Relaxed structures: P63/mmc BN(0001) on F-43m DyNiSb(110)

10 cells of BN(0001) on 2 of DyNiSb(110), with [1-100] along [1-10]; the film is strained by +2.7% and +0.6% in the plane and +0.6% along its normal. The learned potential PET-MAD placed the film on the substrate, for up to three pairs of terminations. DFT then relaxed up to 6 Å on each side of the interface, with the rest of the substrate held and the rest of the film rigid, and the same atoms of each slab alone.

The interface (60 B, 20 Dy, 60 N, 20 Ni and 20 Sb atoms), relaxed in r2SCAN+rVV10:
180
Lattice="4.4503 0 0 0 12.5873 0 0 0 53.76" pbc="T T F"
Sb 2.225 0.064 6.803
Sb 2.225 6.357 6.803
Dy 2.222 3.194 6.861
Dy 2.222 9.488 6.861
Ni 4.447 1.507 7.054
Ni 4.447 7.801 7.054
Sb 4.448 3.159 9.093
Ni 2.225 4.696 9.111
Dy 0 6.29 9.117
Sb 4.448 9.453 9.093
Ni 2.225 10.99 9.111
Dy 0 12.584 9.117
Sb 2.225 0 11.347
Ni 0 1.573 11.347
Dy 2.225 3.147 11.347
Sb 2.225 6.294 11.347
Ni 0 7.867 11.347
Dy 2.225 9.441 11.347
Dy 0 0 13.572
Sb 0 3.147 13.572
Ni 2.225 4.72 13.572
Dy 0 6.294 13.572
Sb 0 9.441 13.572
Ni 2.225 11.014 13.572
Sb 2.225 0 15.798
Ni 0 1.573 15.798
Dy 2.225 3.147 15.798
Sb 2.225 6.294 15.798
Ni 0 7.867 15.798
Dy 2.225 9.441 15.798
Dy 0 0 18.023
Sb 0 3.147 18.023
Ni 2.225 4.72 18.023
Dy 0 6.294 18.023
Sb 0 9.441 18.023
Ni 2.225 11.014 18.023
Sb 2.225 0 20.248
Ni 0 1.573 20.248
Dy 2.225 3.147 20.248
Sb 2.225 6.294 20.248
Ni 0 7.867 20.248
Dy 2.225 9.441 20.248
Sb 4.449 3.139 22.459
Ni 2.224 4.732 22.455
Dy 4.449 6.282 22.477
Sb 4.449 9.433 22.463
Ni 2.224 11.024 22.46
Dy 4.449 12.575 22.481
Sb 2.222 0.031 24.729
Ni 4.448 1.51 24.701
Dy 2.222 3.152 24.673
Sb 2.223 6.326 24.719
Ni 4.448 7.804 24.701
Dy 2.223 9.452 24.685
Ni 2.222 4.707 26.706
Ni 2.223 11.005 26.733
Sb 4.446 3.192 26.897
Dy 4.447 6.325 26.943
Sb 4.447 9.486 26.913
Dy 4.444 0.034 26.966
N 0.071 0.14 30.045
B 1.557 0.138 30.132
N 2.294 1.394 30.19
B 3.772 1.409 30.183
B 1.544 10.201 30.238
N 2.294 11.466 30.174
B 3.773 11.456 30.17
N 0.068 2.652 30.337
B 1.544 2.655 30.267
N 2.292 3.911 30.313
B 3.768 3.907 30.3
N 0.068 5.172 30.288
B 1.549 5.165 30.29
N 2.29 6.431 30.292
B 3.77 6.431 30.323
N 0.066 7.687 30.305
B 1.546 7.695 30.293
N 2.294 8.947 30.294
B 3.769 8.951 30.273
N 0.066 10.21 30.294
B 0.024 0.149 33.529
N 1.503 0.148 33.522
B 2.25 1.407 33.532
N 3.729 1.407 33.531
B 0.026 2.666 33.539
N 1.504 2.665 33.543
B 2.252 3.923 33.548
B 2.253 8.959 33.546
N 3.731 8.96 33.547
B 0.026 10.219 33.534
N 1.505 10.217 33.537
B 2.251 11.476 33.529
N 3.73 11.478 33.526
N 3.731 3.925 33.551
B 0.027 5.183 33.554
N 1.506 5.183 33.554
B 2.253 6.441 33.555
N 3.731 6.442 33.554
B 0.028 7.701 33.552
N 1.507 7.7 33.552
N 0.053 0.146 36.801
B 1.531 0.146 36.801
N 2.278 1.405 36.801
B 3.756 1.405 36.801
N 0.053 2.663 36.801
B 1.531 2.663 36.801
N 2.278 3.922 36.801
B 3.756 3.922 36.801
N 0.053 5.181 36.801
B 1.531 5.181 36.801
N 2.278 6.44 36.801
B 3.756 6.44 36.801
N 0.053 7.698 36.801
B 1.531 7.698 36.801
N 2.278 8.957 36.801
B 3.756 8.957 36.801
N 0.053 10.216 36.801
B 1.531 10.216 36.801
N 2.278 11.475 36.801
B 3.756 11.475 36.801
B 0.047 0.147 40.055
N 1.526 0.147 40.056
B 2.272 1.406 40.055
N 3.751 1.405 40.056
B 0.047 2.664 40.055
N 1.526 2.664 40.056
B 2.272 3.923 40.055
N 3.751 3.923 40.056
B 0.047 5.182 40.055
N 1.526 5.182 40.056
B 2.272 6.441 40.055
N 3.751 6.441 40.056
B 0.047 7.699 40.055
N 1.526 7.699 40.056
B 2.272 8.958 40.055
N 3.751 8.958 40.056
B 0.047 10.217 40.055
N 1.526 10.217 40.056
B 2.272 11.476 40.055
N 3.751 11.475 40.056
N 0.057 0.135 43.445
B 1.536 0.136 43.445
N 2.283 1.394 43.445
B 3.762 1.394 43.445
N 0.057 2.653 43.445
B 1.536 2.653 43.445
N 2.283 3.912 43.445
B 3.762 3.912 43.445
N 0.057 5.17 43.445
B 1.536 5.171 43.445
N 2.283 6.429 43.445
B 3.762 6.429 43.445
N 0.057 7.688 43.445
B 1.536 7.688 43.445
N 2.283 8.946 43.445
B 3.762 8.947 43.445
N 0.057 10.205 43.445
B 1.536 10.206 43.445
N 2.283 11.464 43.445
B 3.762 11.464 43.445
B 0.052 0.141 46.808
N 1.531 0.141 46.809
B 2.277 1.4 46.808
N 3.756 1.4 46.809
B 0.052 2.659 46.808
N 1.531 2.659 46.809
B 2.277 3.918 46.808
N 3.756 3.917 46.809
B 0.052 5.176 46.808
N 1.531 5.176 46.809
B 2.277 6.435 46.808
N 3.756 6.435 46.809
B 0.052 7.694 46.808
N 1.531 7.694 46.809
B 2.277 8.952 46.808
N 3.756 8.952 46.809
B 0.052 10.211 46.808
N 1.531 10.211 46.809
B 2.277 11.47 46.808
N 3.756 11.47 46.809

The strained slab of P63/mmc BN(0001) alone (60 B and 60 N atoms), relaxed in r2SCAN+rVV10:
120
Lattice="4.4503 0 0 0 12.5873 0 0 0 30.24" pbc="T T F"
N 0.044 0.159 6.74
B 1.523 0.159 6.739
N 2.268 1.418 6.739
B 3.748 1.417 6.74
N 0.043 2.676 6.739
B 1.523 2.676 6.74
N 2.268 3.935 6.739
B 3.748 3.935 6.74
N 0.043 5.194 6.739
B 1.523 5.194 6.74
N 2.268 6.453 6.739
B 3.748 6.452 6.74
N 0.043 7.711 6.74
B 1.523 7.711 6.74
N 2.268 8.97 6.739
B 3.748 8.97 6.74
N 0.043 10.229 6.74
B 1.523 10.229 6.74
N 2.268 11.488 6.739
B 3.748 11.488 6.74
B 0.018 0.164 10.101
N 1.497 0.165 10.1
B 2.243 1.423 10.101
N 3.721 1.423 10.1
B 0.018 2.682 10.1
N 1.497 2.682 10.101
B 2.243 3.941 10.1
N 3.721 3.941 10.101
B 0.017 5.199 10.1
N 1.496 5.199 10.101
B 2.242 6.458 10.1
N 3.721 6.458 10.1
B 0.017 7.718 10.101
N 1.496 7.717 10.101
B 2.243 8.976 10.1
N 3.721 8.976 10.1
B 0.017 10.235 10.102
N 1.496 10.235 10.101
B 2.243 11.493 10.101
N 3.721 11.493 10.101
N 0.021 0.168 13.493
B 1.5 0.168 13.494
N 2.246 1.427 13.493
B 3.725 1.427 13.494
N 0.021 2.686 13.493
B 1.5 2.686 13.494
N 2.246 3.944 13.493
B 3.725 3.945 13.494
N 0.021 5.203 13.493
B 1.5 5.203 13.494
N 2.246 6.462 13.493
B 3.725 6.462 13.494
N 0.021 7.721 13.493
B 1.5 7.721 13.494
N 2.246 8.979 13.493
B 3.725 8.979 13.494
N 0.021 10.238 13.493
B 1.5 10.238 13.494
N 2.246 11.497 13.493
B 3.725 11.497 13.494
B 0.015 0.169 16.748
N 1.494 0.169 16.748
B 2.24 1.428 16.748
N 3.719 1.428 16.748
B 0.015 2.687 16.748
N 1.494 2.687 16.748
B 2.24 3.945 16.748
N 3.719 3.945 16.748
B 0.015 5.204 16.748
N 1.494 5.204 16.748
B 2.24 6.463 16.748
N 3.719 6.463 16.748
B 0.015 7.722 16.748
N 1.494 7.722 16.748
B 2.24 8.98 16.748
N 3.719 8.98 16.748
B 0.015 10.239 16.748
N 1.494 10.239 16.748
B 2.24 11.498 16.748
N 3.719 11.498 16.748
N 0.026 0.158 20.137
B 1.505 0.158 20.138
N 2.251 1.416 20.137
B 3.73 1.417 20.138
N 0.026 2.675 20.137
B 1.505 2.675 20.138
N 2.251 3.934 20.137
B 3.73 3.934 20.138
N 0.026 5.192 20.137
B 1.505 5.193 20.138
N 2.251 6.451 20.137
B 3.73 6.452 20.138
N 0.026 7.71 20.137
B 1.505 7.71 20.138
N 2.251 8.969 20.137
B 3.73 8.969 20.138
N 0.026 10.227 20.137
B 1.505 10.228 20.138
N 2.251 11.486 20.137
B 3.73 11.487 20.138
B 0.021 0.164 23.5
N 1.5 0.164 23.501
B 2.246 1.422 23.5
N 3.725 1.422 23.501
B 0.021 2.681 23.5
N 1.5 2.681 23.501
B 2.246 3.94 23.5
N 3.725 3.94 23.501
B 0.021 5.199 23.5
N 1.5 5.199 23.501
B 2.246 6.457 23.5
N 3.725 6.457 23.501
B 0.021 7.716 23.5
N 1.5 7.716 23.501
B 2.246 8.975 23.5
N 3.725 8.975 23.501
B 0.021 10.233 23.5
N 1.5 10.233 23.501
B 2.246 11.492 23.5
N 3.725 11.492 23.501
